Relaxed surfaces of La4Ir2Cl (R-3m)

Miller indices refer to the conventional cell with roughly a = 4.2 Å, c = 42.9 Å. A slab's termination, or an adsorbate's site, needn't be the most stable one. Unless it was free, the lattice is the bulk crystal's, which may come from another functional.

A (0001) slab with H added as an adsorbate (Cl3HIr6La12), relaxed in RPBE with the first 12 atoms held:
22
Lattice="0 7.2852 0 -6.3092 3.6426 0 0 0 26.2644" pbc="T T F"
La 0 0 6.455
La -2.103 3.643 6.455
La -4.206 7.285 6.455
Ir -4.206 2.428 7.942
Ir 0 2.428 7.942
Ir -2.103 6.071 7.942
La -2.103 1.214 9.525
La -4.206 4.857 9.525
La 0 4.857 9.525
Cl 0 0 11.882
Cl -2.103 3.643 11.882
Cl -4.206 7.285 11.882
La -4.206 2.428 14.218
La 0 2.428 14.225
La -2.103 6.071 14.225
Ir -2.089 1.206 15.793
Ir -0.014 4.849 15.793
Ir -4.206 4.873 15.793
La -6.165 3.559 17.35
La -2.247 3.559 17.35
La -4.206 7.452 17.35
H -4.206 2.428 18.591

A (0001) slab with H added as an adsorbate (Cl3HIr6La12), relaxed in RPBE with the first 12 atoms held:
22
Lattice="0 7.2852 0 -6.3092 3.6426 0 0 0 26.2644" pbc="T T F"
La 0 0 6.455
La -2.103 3.643 6.455
La -4.206 7.285 6.455
Ir -4.206 2.428 7.942
Ir 0 2.428 7.942
Ir -2.103 6.071 7.942
La -2.103 1.214 9.525
La -4.206 4.857 9.525
La 0 4.857 9.525
Cl 0 0 11.882
Cl -2.103 3.643 11.882
Cl -4.206 7.285 11.882
La 0 2.381 14.25
La -4.128 2.515 14.251
La -2.182 6.157 14.251
Ir 0 4.898 15.587
Ir -2.102 1.255 15.902
Ir -4.207 4.897 15.902
La -1.952 3.773 17.343
La 0 7.153 17.346
La -4.357 7.416 17.343
H 0 4.9 18.754
